Relaxed structures from a DFT study of an adlayer of atomic Si on Al-terminated θ-CuAl2(001)

They can include metastable forms and reference structures, such as a clean host or a free molecule. Learned potentials proposed many of the starting structures, and made any amorphous part.

A slab (Al64Cu24Si20), relaxed in rev-vdW-DF2 with the first 48 atoms held:
108
Lattice="12.0884 0 0 0 12.0884 0 0 0 22.5" pbc="T T F"
Al 3.979 0.957 6
Al 10.023 0.957 6
Al 0.957 2.065 6
Al 7.001 2.065 6
Al 5.088 3.979 6
Al 11.132 3.979 6
Al 2.065 5.088 6
Al 8.11 5.088 6
Al 3.979 7.001 6
Al 10.023 7.001 6
Al 0.957 8.11 6
Al 7.001 8.11 6
Al 5.088 10.023 6
Al 11.132 10.023 6
Al 2.065 11.132 6
Al 8.11 11.132 6
Cu 0 0 7.218
Cu 6.044 0 7.218
Cu 3.022 3.022 7.218
Cu 9.066 3.022 7.218
Cu 0 6.044 7.218
Cu 6.044 6.044 7.218
Cu 3.022 9.066 7.218
Cu 9.066 9.066 7.218
Al 2.065 0.957 8.435
Al 8.11 0.957 8.435
Al 5.088 2.065 8.435
Al 11.132 2.065 8.435
Al 0.957 3.979 8.435
Al 7.001 3.979 8.435
Al 3.979 5.088 8.435
Al 10.023 5.088 8.435
Al 2.065 7.001 8.435
Al 8.11 7.001 8.435
Al 5.088 8.11 8.435
Al 11.132 8.11 8.435
Al 0.957 10.023 8.435
Al 7.001 10.023 8.435
Al 3.979 11.132 8.435
Al 10.023 11.132 8.435
Cu 0 0 9.653
Cu 6.044 0 9.653
Cu 3.022 3.022 9.653
Cu 9.066 3.022 9.653
Cu 0 6.044 9.653
Cu 6.044 6.044 9.653
Cu 3.022 9.066 9.653
Cu 9.066 9.066 9.653
Al 8.19 5.102 10.686
Al 3.954 0.937 10.825
Al 10.083 0.983 10.795
Al 0.938 2.11 10.804
Al 6.96 2.111 10.755
Al 5.028 4.016 10.84
Al 11.139 3.975 10.845
Al 3.892 6.943 10.754
Al 10.109 7.035 10.786
Al 6.942 8.195 10.763
Al 11.154 9.992 10.83
Al 8.133 11.102 10.785
Al 2.005 5.056 10.883
Al 0.975 8.068 10.884
Al 5.015 10.092 10.886
Al 2.059 11.114 10.855
Cu 12.078 12.056 12.03
Cu 6.032 6.015 12.09
Cu 12.065 5.997 12.118
Cu 9.186 3.01 12.19
Cu 3.026 3.069 12.182
Cu 2.957 9.072 12.151
Cu 9.086 9.111 12.177
Cu 6.079 12.02 12.165
Al 8.297 6.799 12.719
Al 8.316 0.753 12.803
Al 7.038 3.946 12.928
Al 5.092 8.102 12.906
Al 2.006 0.942 13.022
Al 5.13 2.044 13.05
Al 3.954 5.222 13.233
Al 11.196 8.082 13.198
Al 11.328 1.942 13.29
Al 2.058 7.006 13.339
Al 0.941 10.054 13.27
Al 0.969 4.013 13.396
Al 7.016 9.95 13.401
Al 4.085 11.316 13.432
Al 10.24 4.948 13.47
Al 10.352 11.02 13.451
Si 6.18 6.275 14.627
Si 9.043 8.794 14.644
Si 3.44 9.24 14.635
Si 6.428 0.259 14.744
Si 8.957 2.752 14.701
Si 3.292 3.291 14.824
Si 6.535 2.755 15.092
Si 8.573 6.428 15.141
Si 8.883 0.337 15.197
Si 0.428 7.401 15.2
Si 3.242 0.852 15.256
Si 0.775 1.225 15.317
Si 5.732 8.661 15.263
Si 11.98 5.098 15.56
Si 0.203 10.968 15.586
Si 5.081 4.519 15.949
Si 9.749 4.555 16.126
Si 10.014 10.488 16.102
Si 1.379 3.392 16.27
Si 1.642 9.185 16.256

A slab (Al64Cu24Si20), relaxed in rev-vdW-DF2 with the first 48 atoms held:
108
Lattice="12.0884 0 0 0 12.0884 0 0 0 22.5" pbc="T T F"
Al 3.979 0.957 6
Al 10.023 0.957 6
Al 0.957 2.065 6
Al 7.001 2.065 6
Al 5.088 3.979 6
Al 11.132 3.979 6
Al 2.065 5.088 6
Al 8.11 5.088 6
Al 3.979 7.001 6
Al 10.023 7.001 6
Al 0.957 8.11 6
Al 7.001 8.11 6
Al 5.088 10.023 6
Al 11.132 10.023 6
Al 2.065 11.132 6
Al 8.11 11.132 6
Cu 0 0 7.218
Cu 6.044 0 7.218
Cu 3.022 3.022 7.218
Cu 9.066 3.022 7.218
Cu 0 6.044 7.218
Cu 6.044 6.044 7.218
Cu 3.022 9.066 7.218
Cu 9.066 9.066 7.218
Al 2.065 0.957 8.435
Al 8.11 0.957 8.435
Al 5.088 2.065 8.435
Al 11.132 2.065 8.435
Al 0.957 3.979 8.435
Al 7.001 3.979 8.435
Al 3.979 5.088 8.435
Al 10.023 5.088 8.435
Al 2.065 7.001 8.435
Al 8.11 7.001 8.435
Al 5.088 8.11 8.435
Al 11.132 8.11 8.435
Al 0.957 10.023 8.435
Al 7.001 10.023 8.435
Al 3.979 11.132 8.435
Al 10.023 11.132 8.435
Cu 0 0 9.653
Cu 6.044 0 9.653
Cu 3.022 3.022 9.653
Cu 9.066 3.022 9.653
Cu 0 6.044 9.653
Cu 6.044 6.044 9.653
Cu 3.022 9.066 9.653
Cu 9.066 9.066 9.653
Al 10.047 0.946 10.725
Al 0.921 2.099 10.791
Al 6.971 2.091 10.772
Al 5.107 3.956 10.78
Al 11.13 3.984 10.849
Al 8.128 5.042 10.832
Al 2.06 5.135 10.773
Al 10.06 7.007 10.779
Al 3.989 7.083 10.811
Al 6.946 8.188 10.767
Al 11.168 9.983 10.819
Al 8.089 11.062 10.754
Al 3.947 0.944 10.871
Al 0.991 8.104 10.928
Al 5.01 10.036 10.875
Al 2.049 11.12 10.885
Cu 2.974 3.022 12.108
Cu 9.138 3.045 12.14
Cu 6.076 6.011 12.09
Cu 12.064 6.032 12.086
Cu 9.108 9.14 12.134
Cu 6.016 12.018 12.106
Cu 12.007 12.067 12.052
Cu 3 9.024 12.324
Al 8.322 0.726 12.717
Al 3.848 5.299 12.78
Al 8.289 6.896 12.803
Al 1.891 0.942 13.123
Al 5.309 2.046 13.163
Al 11.162 8.056 13.236
Al 11.296 1.992 13.284
Al 1.032 4.141 13.281
Al 5.131 8.011 13.278
Al 6.95 9.841 13.292
Al 0.952 10.073 13.316
Al 3.893 11.2 13.294
Al 7.032 3.944 13.359
Al 10.239 5.022 13.444
Al 10.322 10.987 13.482
Al 1.773 7.062 13.555
Si 9.045 2.618 14.523
Si 3.455 3.11 14.464
Si 6.346 12.015 14.519
Si 6.567 6.126 14.607
Si 8.951 8.92 14.607
Si 8.646 0.317 15.136
Si 3.625 9.15 15.098
Si 3.428 5.454 15.209
Si 8.911 6.534 15.211
Si 3.105 0.879 15.359
Si 12.013 3.444 15.457
Si 0.083 7.462 15.493
Si 0.796 1.145 15.558
Si 0.088 10.986 15.594
Si 1.194 5.403 15.841
Si 9.857 4.291 16.005
Si 4.899 7.162 16.017
Si 4.628 11.19 15.952
Si 9.891 10.547 16.111
Si 1.506 9.203 16.252

A slab (Al64Cu24Si24), relaxed in rev-vdW-DF2 with the first 48 atoms held:
112
Lattice="12.0884 0 0 0 12.0884 0 0 0 22.5" pbc="T T F"
Al 3.979 0.957 6
Al 10.023 0.957 6
Al 0.957 2.065 6
Al 7.001 2.065 6
Al 5.088 3.979 6
Al 11.132 3.979 6
Al 2.065 5.088 6
Al 8.11 5.088 6
Al 3.979 7.001 6
Al 10.023 7.001 6
Al 0.957 8.11 6
Al 7.001 8.11 6
Al 5.088 10.023 6
Al 11.132 10.023 6
Al 2.065 11.132 6
Al 8.11 11.132 6
Cu 0 0 7.218
Cu 6.044 0 7.218
Cu 3.022 3.022 7.218
Cu 9.066 3.022 7.218
Cu 0 6.044 7.218
Cu 6.044 6.044 7.218
Cu 3.022 9.066 7.218
Cu 9.066 9.066 7.218
Al 2.065 0.957 8.435
Al 8.11 0.957 8.435
Al 5.088 2.065 8.435
Al 11.132 2.065 8.435
Al 0.957 3.979 8.435
Al 7.001 3.979 8.435
Al 3.979 5.088 8.435
Al 10.023 5.088 8.435
Al 2.065 7.001 8.435
Al 8.11 7.001 8.435
Al 5.088 8.11 8.435
Al 11.132 8.11 8.435
Al 0.957 10.023 8.435
Al 7.001 10.023 8.435
Al 3.979 11.132 8.435
Al 10.023 11.132 8.435
Cu 0 0 9.653
Cu 6.044 0 9.653
Cu 3.022 3.022 9.653
Cu 9.066 3.022 9.653
Cu 0 6.044 9.653
Cu 6.044 6.044 9.653
Cu 3.022 9.066 9.653
Cu 9.066 9.066 9.653
Al 8.158 11.132 10.731
Al 3.965 0.953 10.826
Al 10.078 0.974 10.782
Al 6.989 2.111 10.775
Al 5.13 3.954 10.758
Al 11.133 3.962 10.825
Al 2.08 5.124 10.76
Al 8.15 5.091 10.799
Al 3.978 7.04 10.772
Al 10.014 6.98 10.825
Al 6.973 8.112 10.771
Al 5.039 10.028 10.795
Al 2.079 11.134 10.841
Al 0.966 2.059 10.861
Al 0.961 8.105 10.881
Al 11.143 9.979 10.86
Cu 6.059 6.053 12.021
Cu 3.076 3.032 12.133
Cu 12.078 6.035 12.078
Cu 6.013 12.087 12.129
Cu 9.089 3.05 12.174
Cu 3.049 8.999 12.21
Cu 9.047 9.01 12.153
Cu 0.021 12.027 12.159
Al 8.264 0.789 12.76
Al 3.895 5.251 12.81
Al 6.762 9.836 12.895
Al 0.944 3.971 13.032
Al 5.219 2.186 13.127
Al 7.03 4.117 13.138
Al 8.124 6.794 13.15
Al 2.054 1.035 13.233
Al 11.199 2.041 13.169
Al 0.875 9.916 13.204
Al 3.912 11.249 13.18
Al 11.049 7.93 13.285
Al 10.062 10.985 13.3
Al 10.282 4.93 13.39
Al 1.777 7.002 13.503
Al 5.025 7.676 13.489
Si 6.216 0.137 14.579
Si 3.288 3.332 14.644
Si 8.725 9.053 14.571
Si 3.173 9.224 14.617
Si 12.027 0.012 14.727
Si 8.959 2.568 14.74
Si 8.555 0.269 15.178
Si 3.494 5.788 15.216
Si 6.431 8.854 15.271
Si 0.312 4.151 15.439
Si 6.824 3.265 15.52
Si 6.989 5.553 15.471
Si 9.278 5.979 15.492
Si 0.335 8.171 15.47
Si 1.412 1.994 15.576
Si 4.896 1.886 15.747
Si 4.88 10.62 15.723
Si 1.369 10.346 15.778
Si 3.056 0.181 15.864
Si 10.248 10.808 15.884
Si 10.2 3.945 16.189
Si 10.157 8.06 16.195
Si 1.377 6.138 16.253
Si 5.325 6.942 16.287

A slab (Al64Cu24Si24), relaxed in rev-vdW-DF2 with the first 48 atoms held:
112
Lattice="12.0884 0 0 0 12.0884 0 0 0 22.5" pbc="T T F"
Al 3.979 0.957 6
Al 10.023 0.957 6
Al 0.957 2.065 6
Al 7.001 2.065 6
Al 5.088 3.979 6
Al 11.132 3.979 6
Al 2.065 5.088 6
Al 8.11 5.088 6
Al 3.979 7.001 6
Al 10.023 7.001 6
Al 0.957 8.11 6
Al 7.001 8.11 6
Al 5.088 10.023 6
Al 11.132 10.023 6
Al 2.065 11.132 6
Al 8.11 11.132 6
Cu 0 0 7.218
Cu 6.044 0 7.218
Cu 3.022 3.022 7.218
Cu 9.066 3.022 7.218
Cu 0 6.044 7.218
Cu 6.044 6.044 7.218
Cu 3.022 9.066 7.218
Cu 9.066 9.066 7.218
Al 2.065 0.957 8.435
Al 8.11 0.957 8.435
Al 5.088 2.065 8.435
Al 11.132 2.065 8.435
Al 0.957 3.979 8.435
Al 7.001 3.979 8.435
Al 3.979 5.088 8.435
Al 10.023 5.088 8.435
Al 2.065 7.001 8.435
Al 8.11 7.001 8.435
Al 5.088 8.11 8.435
Al 11.132 8.11 8.435
Al 0.957 10.023 8.435
Al 7.001 10.023 8.435
Al 3.979 11.132 8.435
Al 10.023 11.132 8.435
Cu 0 0 9.653
Cu 6.044 0 9.653
Cu 3.022 3.022 9.653
Cu 9.066 3.022 9.653
Cu 0 6.044 9.653
Cu 6.044 6.044 9.653
Cu 3.022 9.066 9.653
Cu 9.066 9.066 9.653
Al 10.015 6.992 10.74
Al 3.99 0.973 10.819
Al 7.058 1.992 10.825
Al 0.965 2.115 10.82
Al 5.128 3.907 10.763
Al 11.132 3.995 10.842
Al 2.076 5.108 10.791
Al 8.138 5.05 10.764
Al 3.953 6.991 10.812
Al 0.927 8.11 10.805
Al 6.932 8.157 10.752
Al 5.062 10.033 10.774
Al 11.113 9.99 10.796
Al 8.12 11.15 10.84
Al 2.084 11.18 10.809
Al 10.01 0.96 10.87
Cu 6.005 0.016 12.071
Cu 0.052 0.055 12.084
Cu 3.091 2.998 12.069
Cu 6.01 6.003 12.098
Cu 12.067 6.056 12.109
Cu 3.008 9.032 12.095
Cu 9.102 3.034 12.22
Cu 8.957 9.085 12.212
Al 8.225 6.813 12.774
Al 6.827 3.687 12.957
Al 3.819 5.171 12.986
Al 6.696 9.931 13.035
Al 3.923 11.279 13.044
Al 11.06 8.101 13.094
Al 0.891 10.008 13.109
Al 9.967 11.162 13.062
Al 11.268 2.164 13.159
Al 1.085 4.088 13.164
Al 2.016 1.269 13.426
Al 1.767 7.154 13.419
Al 4.866 7.754 13.423
Al 7.833 0.785 13.481
Al 4.878 1.88 13.489
Al 10.218 5.097 13.473
Si 12.085 0.004 14.448
Si 6.392 5.568 14.528
Si 3.037 9.348 14.474
Si 9.151 2.911 14.657
Si 8.46 8.648 14.824
Si 8.565 6.296 15.144
Si 3.118 3.996 15.177
Si 6.106 8.854 15.328
Si 3.491 0.312 15.433
Si 6.789 2.524 15.357
Si 0.981 2.911 15.432
Si 3.176 6.359 15.406
Si 11.959 8.871 15.361
Si 5.479 11.086 15.381
Si 12.025 5.032 15.467
Si 9.404 11.717 15.497
Si 1.465 10.682 15.729
Si 10.836 1.537 15.813
Si 7.239 0.327 16.106
Si 4.513 2.387 16.123
Si 9.844 4.607 16.199
Si 1.022 6.958 16.202
Si 5.327 6.782 16.272
Si 9.903 9.574 16.408

A slab (Al64Cu24Si24), relaxed in rev-vdW-DF2 with the first 48 atoms held:
112
Lattice="12.0884 0 0 0 12.0884 0 0 0 22.5" pbc="T T F"
Al 3.979 0.957 6
Al 10.023 0.957 6
Al 0.957 2.065 6
Al 7.001 2.065 6
Al 5.088 3.979 6
Al 11.132 3.979 6
Al 2.065 5.088 6
Al 8.11 5.088 6
Al 3.979 7.001 6
Al 10.023 7.001 6
Al 0.957 8.11 6
Al 7.001 8.11 6
Al 5.088 10.023 6
Al 11.132 10.023 6
Al 2.065 11.132 6
Al 8.11 11.132 6
Cu 0 0 7.218
Cu 6.044 0 7.218
Cu 3.022 3.022 7.218
Cu 9.066 3.022 7.218
Cu 0 6.044 7.218
Cu 6.044 6.044 7.218
Cu 3.022 9.066 7.218
Cu 9.066 9.066 7.218
Al 2.065 0.957 8.435
Al 8.11 0.957 8.435
Al 5.088 2.065 8.435
Al 11.132 2.065 8.435
Al 0.957 3.979 8.435
Al 7.001 3.979 8.435
Al 3.979 5.088 8.435
Al 10.023 5.088 8.435
Al 2.065 7.001 8.435
Al 8.11 7.001 8.435
Al 5.088 8.11 8.435
Al 11.132 8.11 8.435
Al 0.957 10.023 8.435
Al 7.001 10.023 8.435
Al 3.979 11.132 8.435
Al 10.023 11.132 8.435
Cu 0 0 9.653
Cu 6.044 0 9.653
Cu 3.022 3.022 9.653
Cu 9.066 3.022 9.653
Cu 0 6.044 9.653
Cu 6.044 6.044 9.653
Cu 3.022 9.066 9.653
Cu 9.066 9.066 9.653
Al 6.955 2.055 10.73
Al 5.095 3.953 10.715
Al 8.166 5.138 10.715
Al 6.893 8.153 10.706
Al 8.13 11.129 10.715
Al 4.007 0.936 10.792
Al 10.06 0.932 10.759
Al 0.961 2.108 10.774
Al 11.151 4.018 10.806
Al 2.031 5.083 10.826
Al 3.938 6.967 10.826
Al 10.05 7.034 10.823
Al 4.991 10.08 10.834
Al 2.083 11.131 10.82
Al 0.927 8.082 10.894
Al 11.133 10.039 10.852
Cu 3.093 2.978 12.069
Cu 9.095 2.97 12.096
Cu 5.984 6.078 12.136
Cu 3.008 8.984 12.104
Cu 9.034 9.152 12.133
Cu 0.007 0.035 12.192
Cu 12.052 6.022 12.301
Cu 5.93 12.082 12.265
Al 8.265 0.713 12.759
Al 6.877 3.841 12.758
Al 2.302 0.842 12.939
Al 11.373 2.3 12.931
Al 3.894 5.096 12.934
Al 8.095 6.946 12.861
Al 6.74 9.812 12.862
Al 9.91 5.017 13.149
Al 0.912 9.952 13.054
Al 10.949 8.124 13.293
Al 5.055 2.007 13.44
Al 1.336 4.114 13.392
Al 1.893 7.171 13.455
Al 4.786 7.894 13.508
Al 3.98 10.759 13.512
Al 10.245 10.99 13.463
Si 8.933 2.734 14.553
Si 8.448 8.763 14.598
Si 6.341 5.645 14.742
Si 0.241 0.562 14.752
Si 6.547 11.875 14.757
Si 11.624 6.064 14.851
Si 8.861 0.354 15.134
Si 6.683 3.308 15.174
Si 3.187 5.713 15.235
Si 8.622 6.085 15.152
Si 0.197 2.906 15.292
Si 5.992 9.479 15.301
Si 2.498 12.039 15.306
Si 1.773 9.102 15.385
Si 11.571 9.631 15.359
Si 3.53 1.995 15.478
Si 10.329 4.214 15.874
Si 5.005 7.112 15.994
Si 10.223 7.756 15.959
Si 1.365 6.902 16.097
Si 5.661 1.448 16.244
Si 2.235 3.752 16.213
Si 3.705 10.198 16.183
Si 10.812 11.657 16.287

A slab (Al64Cu24Si24), relaxed in rev-vdW-DF2 with the first 48 atoms held:
112
Lattice="12.0884 0 0 0 12.0884 0 0 0 22.5" pbc="T T F"
Al 3.979 0.957 6
Al 10.023 0.957 6
Al 0.957 2.065 6
Al 7.001 2.065 6
Al 5.088 3.979 6
Al 11.132 3.979 6
Al 2.065 5.088 6
Al 8.11 5.088 6
Al 3.979 7.001 6
Al 10.023 7.001 6
Al 0.957 8.11 6
Al 7.001 8.11 6
Al 5.088 10.023 6
Al 11.132 10.023 6
Al 2.065 11.132 6
Al 8.11 11.132 6
Cu 0 0 7.218
Cu 6.044 0 7.218
Cu 3.022 3.022 7.218
Cu 9.066 3.022 7.218
Cu 0 6.044 7.218
Cu 6.044 6.044 7.218
Cu 3.022 9.066 7.218
Cu 9.066 9.066 7.218
Al 2.065 0.957 8.435
Al 8.11 0.957 8.435
Al 5.088 2.065 8.435
Al 11.132 2.065 8.435
Al 0.957 3.979 8.435
Al 7.001 3.979 8.435
Al 3.979 5.088 8.435
Al 10.023 5.088 8.435
Al 2.065 7.001 8.435
Al 8.11 7.001 8.435
Al 5.088 8.11 8.435
Al 11.132 8.11 8.435
Al 0.957 10.023 8.435
Al 7.001 10.023 8.435
Al 3.979 11.132 8.435
Al 10.023 11.132 8.435
Cu 0 0 9.653
Cu 6.044 0 9.653
Cu 3.022 3.022 9.653
Cu 9.066 3.022 9.653
Cu 0 6.044 9.653
Cu 6.044 6.044 9.653
Cu 3.022 9.066 9.653
Cu 9.066 9.066 9.653
Al 6.916 2.118 10.649
Al 8.169 5.098 10.71
Al 10.082 7.006 10.746
Al 6.936 8.123 10.749
Al 8.192 11.17 10.74
Al 3.968 0.986 10.838
Al 10.139 1.045 10.843
Al 0.94 2.088 10.802
Al 5.045 4.025 10.802
Al 11.173 3.988 10.844
Al 2.11 5.132 10.841
Al 5.037 10.035 10.79
Al 11.161 9.96 10.841
Al 4.001 7.033 10.936
Al 1.003 8.1 10.881
Al 2.063 11.138 10.85
Cu 6.06 0.026 12.043
Cu 3.039 3.061 12.043
Cu 0.087 6.01 12.089
Cu 9.061 9.023 12.146
Cu 9.185 3.152 12.201
Cu 6.044 6.04 12.222
Cu 0.002 12.025 12.157
Cu 3.05 9.066 12.261
Al 8.234 0.959 12.73
Al 6.844 3.736 12.799
Al 8.344 6.743 12.781
Al 6.785 9.836 12.845
Al 2.05 1.112 13.121
Al 3.971 11.329 13.076
Al 3.888 5.086 13.208
Al 11.051 7.87 13.204
Al 9.885 11.029 13.223
Al 11.308 2.067 13.31
Al 1.095 3.965 13.31
Al 0.93 9.995 13.265
Al 10.464 4.946 13.5
Al 1.787 7.125 13.519
Al 4.87 7.799 13.595
Al 4.652 2.407 13.809
Si 6.214 0.324 14.354
Si 9.118 2.731 14.739
Si 6.84 5.784 14.703
Si 8.779 8.905 14.669
Si 3.135 9.592 14.747
Si 11.768 11.972 14.656
Si 8.529 0.35 15.153
Si 9.126 6.497 15.153
Si 6.451 9.115 15.244
Si 6.888 3.453 15.25
Si 12.006 8.735 15.351
Si 3.517 6.463 15.465
Si 2.381 0.912 15.592
Si 3.953 4.112 15.741
Si 0.287 4.861 15.653
Si 4.943 10.855 15.727
Si 1.835 3.176 15.946
Si 10.104 10.545 15.864
Si 1.368 10.752 15.896
Si 4.697 1.14 16.142
Si 10.099 4.488 16.142
Si 1.283 6.946 16.158
Si 5.671 7.108 16.268
Si 5.601 3.139 17.233

A slab (Al64Cu24Si26), relaxed in rev-vdW-DF2 with the first 48 atoms held:
114
Lattice="12.0884 0 0 0 12.0884 0 0 0 22.5" pbc="T T F"
Al 3.979 0.957 6
Al 10.023 0.957 6
Al 0.957 2.065 6
Al 7.001 2.065 6
Al 5.088 3.979 6
Al 11.132 3.979 6
Al 2.065 5.088 6
Al 8.11 5.088 6
Al 3.979 7.001 6
Al 10.023 7.001 6
Al 0.957 8.11 6
Al 7.001 8.11 6
Al 5.088 10.023 6
Al 11.132 10.023 6
Al 2.065 11.132 6
Al 8.11 11.132 6
Cu 0 0 7.218
Cu 6.044 0 7.218
Cu 3.022 3.022 7.218
Cu 9.066 3.022 7.218
Cu 0 6.044 7.218
Cu 6.044 6.044 7.218
Cu 3.022 9.066 7.218
Cu 9.066 9.066 7.218
Al 2.065 0.957 8.435
Al 8.11 0.957 8.435
Al 5.088 2.065 8.435
Al 11.132 2.065 8.435
Al 0.957 3.979 8.435
Al 7.001 3.979 8.435
Al 3.979 5.088 8.435
Al 10.023 5.088 8.435
Al 2.065 7.001 8.435
Al 8.11 7.001 8.435
Al 5.088 8.11 8.435
Al 11.132 8.11 8.435
Al 0.957 10.023 8.435
Al 7.001 10.023 8.435
Al 3.979 11.132 8.435
Al 10.023 11.132 8.435
Cu 0 0 9.653
Cu 6.044 0 9.653
Cu 3.022 3.022 9.653
Cu 9.066 3.022 9.653
Cu 0 6.044 9.653
Cu 6.044 6.044 9.653
Cu 3.022 9.066 9.653
Cu 9.066 9.066 9.653
Al 6.988 2.045 10.718
Al 5.038 3.975 10.684
Al 6.988 8.089 10.718
Al 5.037 10.02 10.685
Al 10.038 0.959 10.773
Al 11.133 3.976 10.834
Al 2.103 5.115 10.835
Al 8.153 5.125 10.806
Al 10.039 7.003 10.773
Al 11.133 10.02 10.834
Al 2.103 11.159 10.835
Al 8.153 11.169 10.806
Al 4.01 0.963 10.874
Al 0.948 2.081 10.867
Al 4.01 7.008 10.875
Al 0.949 8.124 10.868
Cu 6.157 0.037 12.145
Cu 9.006 3.109 12.112
Cu 6.157 6.081 12.145
Cu 9.007 9.153 12.112
Cu 3.014 3.018 12.181
Cu 0.06 6.025 12.159
Cu 3.014 9.063 12.182
Cu 0.059 12.07 12.158
Al 6.573 3.674 12.717
Al 6.575 9.719 12.717
Al 8.389 0.939 13.077
Al 11.03 2.015 13.082
Al 4.102 5.116 13.143
Al 8.389 6.983 13.078
Al 11.031 8.059 13.082
Al 4.103 11.159 13.145
Al 2.217 0.922 13.221
Al 0.858 3.942 13.232
Al 2.215 6.968 13.223
Al 0.858 9.987 13.232
Al 10.165 4.947 13.377
Al 10.164 10.991 13.378
Al 5.002 1.754 13.567
Al 5.002 7.8 13.565
Si 8.248 3.551 14.513
Si 6.737 5.534 14.533
Si 8.248 9.595 14.515
Si 6.737 11.578 14.534
Si 2.922 3.215 14.623
Si 2.92 9.258 14.625
Si 0.294 0.091 14.667
Si 0.295 6.131 14.671
Si 10.162 0.854 15.377
Si 11.389 3.064 15.398
Si 10.164 6.898 15.376
Si 11.392 9.108 15.399
Si 4.862 4.393 15.578
Si 4.862 10.436 15.578
Si 7.768 1.477 15.654
Si 7.77 7.52 15.655
Si 3.897 0.494 15.781
Si 3.899 6.539 15.782
Si 1.757 1.485 15.966
Si 1.273 4.299 15.984
Si 1.758 7.528 15.966
Si 1.273 10.351 15.981
Si 9.717 4.578 16.063
Si 9.719 10.621 16.064
Si 5.532 2.146 16.163
Si 5.534 8.19 16.161

A slab (Al64Cu24Si26), relaxed in rev-vdW-DF2 with the first 48 atoms held:
114
Lattice="12.0884 0 0 0 12.0884 0 0 0 22.5" pbc="T T F"
Al 3.979 0.957 6
Al 10.023 0.957 6
Al 0.957 2.065 6
Al 7.001 2.065 6
Al 5.088 3.979 6
Al 11.132 3.979 6
Al 2.065 5.088 6
Al 8.11 5.088 6
Al 3.979 7.001 6
Al 10.023 7.001 6
Al 0.957 8.11 6
Al 7.001 8.11 6
Al 5.088 10.023 6
Al 11.132 10.023 6
Al 2.065 11.132 6
Al 8.11 11.132 6
Cu 0 0 7.218
Cu 6.044 0 7.218
Cu 3.022 3.022 7.218
Cu 9.066 3.022 7.218
Cu 0 6.044 7.218
Cu 6.044 6.044 7.218
Cu 3.022 9.066 7.218
Cu 9.066 9.066 7.218
Al 2.065 0.957 8.435
Al 8.11 0.957 8.435
Al 5.088 2.065 8.435
Al 11.132 2.065 8.435
Al 0.957 3.979 8.435
Al 7.001 3.979 8.435
Al 3.979 5.088 8.435
Al 10.023 5.088 8.435
Al 2.065 7.001 8.435
Al 8.11 7.001 8.435
Al 5.088 8.11 8.435
Al 11.132 8.11 8.435
Al 0.957 10.023 8.435
Al 7.001 10.023 8.435
Al 3.979 11.132 8.435
Al 10.023 11.132 8.435
Cu 0 0 9.653
Cu 6.044 0 9.653
Cu 3.022 3.022 9.653
Cu 9.066 3.022 9.653
Cu 0 6.044 9.653
Cu 6.044 6.044 9.653
Cu 3.022 9.066 9.653
Cu 9.066 9.066 9.653
Al 6.987 2.046 10.715
Al 5.037 3.976 10.688
Al 6.987 8.09 10.717
Al 5.037 10.02 10.684
Al 10.045 0.964 10.778
Al 11.136 3.972 10.835
Al 2.1 5.11 10.837
Al 8.155 5.125 10.805
Al 10.039 7.004 10.772
Al 11.132 10.022 10.836
Al 2.102 11.16 10.835
Al 8.155 11.174 10.802
Al 4.009 0.965 10.875
Al 0.95 2.077 10.874
Al 4.008 7.005 10.872
Al 0.946 8.124 10.865
Cu 6.153 0.038 12.139
Cu 9.015 3.112 12.114
Cu 6.156 6.077 12.14
Cu 9.008 9.162 12.112
Cu 3.013 3.02 12.188
Cu 0.059 6.022 12.159
Cu 3.011 9.061 12.176
Cu 0.064 12.068 12.166
Al 6.581 3.671 12.716
Al 6.571 9.72 12.717
Al 8.381 0.943 13.065
Al 11.025 2.001 13.105
Al 8.379 6.989 13.066
Al 11.023 8.055 13.083
Al 4.099 11.163 13.139
Al 2.215 0.927 13.234
Al 0.85 3.937 13.238
Al 4.109 5.111 13.152
Al 2.222 6.961 13.214
Al 0.856 9.978 13.234
Al 10.162 4.964 13.375
Al 10.165 11.012 13.378
Al 5 1.757 13.563
Al 5.013 7.794 13.57
Si 8.257 3.56 14.514
Si 6.736 5.531 14.53
Si 8.256 9.608 14.505
Si 6.744 11.584 14.526
Si 2.914 3.219 14.634
Si 2.931 9.253 14.611
Si 0.313 0.068 14.694
Si 0.299 6.147 14.67
Si 10.188 0.859 15.4
Si 11.4 3.068 15.415
Si 10.164 6.905 15.383
Si 11.379 9.109 15.395
Si 7.791 1.476 15.642
Si 4.866 4.386 15.584
Si 7.771 7.529 15.633
Si 4.87 10.435 15.567
Si 3.92 0.494 15.792
Si 3.916 6.542 15.776
Si 1.78 1.477 15.972
Si 1.273 4.327 15.98
Si 1.773 7.524 15.973
Si 1.282 10.299 16.001
Si 9.725 4.584 16.065
Si 9.719 10.63 16.067
Si 5.559 2.143 16.151
Si 5.546 8.197 16.174
